Relaxed crystal structures

K2Ba2(O2)3 (I213), relaxed in r2SCAN:
{"group": "I2_13", "cell": {"a": 8.772}, "sites": [["Ba", "8a", 0.0428, 0.0428, 0.0428], ["K", "8a", 0.2996, 0.2996, 0.2996], ["O", "12b", 0.2895, 0, 0.25], ["O", "12b", 0.4595, 0, 0.25]]}

YbSiO3 (C2/c), relaxed in r2SCAN:
{"group": "C2/c", "cell": {"a": 11.883, "b": 6.879, "c": 10.6, "beta": 111.32}, "sites": [["Yb", "4c", 0.25, 0.25, 0], ["Yb", "8f", 0.0873, 0.2407, 0.4991], ["Si", "4e", 0, 0.8398, 0.25], ["Si", "8f", 0.1278, 0.4534, 0.2454], ["O", "4e", 0, 0.3589, 0.25], ["O", "8f", 0.0495, 0.0577, 0.8944], ["O", "8f", 0.1112, 0.306, 0.7477], ["O", "8f", 0.128, 0.4043, 0.0983], ["O", "8f", 0.2277, 0.4012, 0.3889]]}

SrCaO(O2) (P4/nmm), relaxed in r2SCAN:
{"group": "P4/nmm", "origin": 2, "cell": {"a": 3.473, "c": 11.632}, "sites": [["Sr", "2c", 0.25, 0.25, 0.8502], ["Ca", "2c", 0.25, 0.25, 0.402], ["O", "2c", 0.25, 0.25, 0.0799], ["O", "2c", 0.25, 0.25, 0.2071], ["O", "2c", 0.25, 0.25, 0.602]]}

CaSnO3 (R-3), relaxed in HSEsol:
{"group": "R-3", "cell": {"a": 5.455, "c": 15.159}, "sites": [["Ca", "6c", 0, 0, 0.3623], ["Sn", "6c", 0, 0, 0.1544], ["O", "18f", 0.3137, 0.0358, 0.2425]]}

KAsO3 (P-1), relaxed in r2SCAN:
{"group": "P-1", "cell": {"a": 7.746, "b": 7.574, "c": 9.333, "alpha": 104.35, "beta": 90.66, "gamma": 93.38}, "sites": [["K", "2i", 0.0467, 0.2505, -0.0136], ["K", "2i", 0.2331, 0.9547, 0.6525], ["K", "2i", 0.3104, 0.4811, 0.7142], ["As", "2i", 0.2508, 0.1544, 0.3003], ["As", "2i", 0.1987, 0.5689, 0.3212], ["As", "2i", 0.4284, 0.8008, 0.1272], ["O", "2i", 0.0271, 0.5559, 0.2137], ["O", "2i", 0.0688, 0.0685, 0.2106], ["O", "2i", 0.2725, 0.1751, 0.4782], ["O", "2i", 0.1908, 0.6195, 0.5014], ["O", "2i", 0.3118, 0.3659, 0.2577], ["O", "2i", 0.2941, 0.7306, 0.9859], ["O", "2i", 0.3643, 0.2326, 0.8802], ["O", "2i", 0.3612, 0.7243, 0.2849], ["O", "2i", 0.4269, 1.0403, 0.208]]}

SrGeO3 (P-1), relaxed in HSEsol:
{"group": "P-1", "cell": {"a": 7.489, "b": 7.775, "c": 8.44, "alpha": 103.33, "beta": 95.19, "gamma": 90.17}, "sites": [["Sr", "2i", 0.0336, 0.2499, 0.0047], ["Sr", "2i", 0.2628, 0.9231, 0.6939], ["Sr", "2i", 0.2693, 0.4321, 0.7047], ["Ge", "2i", 0.2271, 0.1131, 0.3147], ["Ge", "2i", 0.2252, 0.5466, 0.3127], ["Ge", "2i", 0.4394, 0.7784, 0.1004], ["O", "2i", 0.0283, 0.5614, 0.1945], ["O", "2i", 0.031, 0.0362, 0.1951], ["O", "2i", 0.233, 0.1339, 0.5197], ["O", "2i", 0.2343, 0.6299, 0.5185], ["O", "2i", 0.2721, 0.3188, 0.2677], ["O", "2i", 0.294, 0.734, 0.9265], ["O", "2i", 0.3305, 0.2228, 0.8948], ["O", "2i", 0.4057, 0.6288, 0.228], ["O", "2i", 0.4089, 0.9907, 0.23]]}

LiAsO3 (C2/c), relaxed in HSEsol:
{"group": "C2/c", "cell": {"a": 10.119, "b": 9.305, "c": 5.193, "beta": 110.72}, "sites": [["Li", "4e", 0, 0.8926, 0.25], ["Li", "4e", 0, 0.2092, 0.25], ["As", "8f", 0.292, 0.0954, 0.2656], ["O", "8f", 0.1198, 0.084, 0.1406], ["O", "8f", 0.3717, 0.2476, 0.3742], ["O", "8f", 0.3607, 0.032, 1.0243]]}

Na2Ba2(O2)3 (C2/m), relaxed in r2SCAN:
{"group": "C2/m", "cell": {"a": 7.927, "b": 3.741, "c": 10.314, "beta": 93.25}, "sites": [["Ba", "4i", 0.3922, 0, 0.1621], ["Na", "4i", 0.149, 0, 0.4061], ["O", "4i", 0.0842, 0, 0.0351], ["O", "4i", 0.7028, 0, 0.2802], ["O", "4i", 0.8581, 0, 0.3695]]}

Na2Sr2(O2)3 (C2/m), relaxed in HSEsol:
{"group": "C2/m", "cell": {"a": 7.591, "b": 3.531, "c": 9.865, "beta": 92.43}, "sites": [["Sr", "4i", 0.3951, 0, 0.1544], ["Na", "4i", 0.152, 0, 0.4005], ["O", "4i", 0.0819, 0, 0.0409], ["O", "4i", 0.7149, 0, 0.2596], ["O", "4i", 0.8582, 0, 0.3637]]}

K2Ba2(O2)3 (C2/m), relaxed in HSEsol:
{"group": "C2/m", "cell": {"a": 8.051, "b": 3.825, "c": 10.904, "beta": 92.5}, "sites": [["Ba", "4i", 0.3877, 0, 0.1463], ["K", "4i", 0.145, 0, 0.398], ["O", "4i", 0.0791, 0, 0.0343], ["O", "4i", 0.7055, 0, 0.2504], ["O", "4i", 0.8475, 0, 0.3372]]}

Li2Ba2(O2)3 (P-1), relaxed in r2SCAN:
{"group": "P-1", "cell": {"a": 4.384, "b": 3.677, "c": 9.702, "alpha": 87.62, "beta": 94.34, "gamma": 117.83}, "sites": [["Ba", "2i", 0.7823, 0.3569, 0.1751], ["Li", "2i", 0.2843, 0.1898, 0.4257], ["O", "2i", 0.1689, 0.0967, 0.0395], ["O", "2i", 0.3799, 0.7389, 0.335], ["O", "2i", 0.7298, 0.7804, 0.3789]]}

Na2Ba2(O2)3 (C2/m), relaxed in r2SCAN:
{"group": "C2/m", "cell": {"a": 7.878, "b": 3.736, "c": 20.771, "beta": 93.4}, "sites": [["Ba", "4i", 0.3934, 0, 0.0809], ["Ba", "4i", 0.18, 0, 0.2427], ["Na", "4i", 0.9371, 0, 0.3635], ["Na", "4i", 0.6307, 0, 0.4596], ["O", "4i", 0.0847, 0, 0.0175], ["O", "4i", 0.7019, 0, 0.1446], ["O", "4i", 0.8717, 0, 0.1792], ["O", "4i", 0.4906, 0, 0.3013], ["O", "4i", 0.6451, 0, 0.3467], ["O", "4i", 0.9305, 0, 0.4731]]}

Na2Ba2(O2)3 (P21/c), relaxed in r2SCAN:
{"group": "P2_1/c", "cell": {"a": 10.897, "b": 4.33, "c": 6.743, "beta": 107.09}, "sites": [["Ba", "4e", 0.1632, 0.9208, 0.3804], ["Na", "4e", 0.4076, 0.118, 0.1256], ["O", "4e", 0.0417, 0.1166, 0.9744], ["O", "4e", 0.3721, 0.8601, 0.7428], ["O", "4e", 0.2812, 0.0912, 0.7839]]}
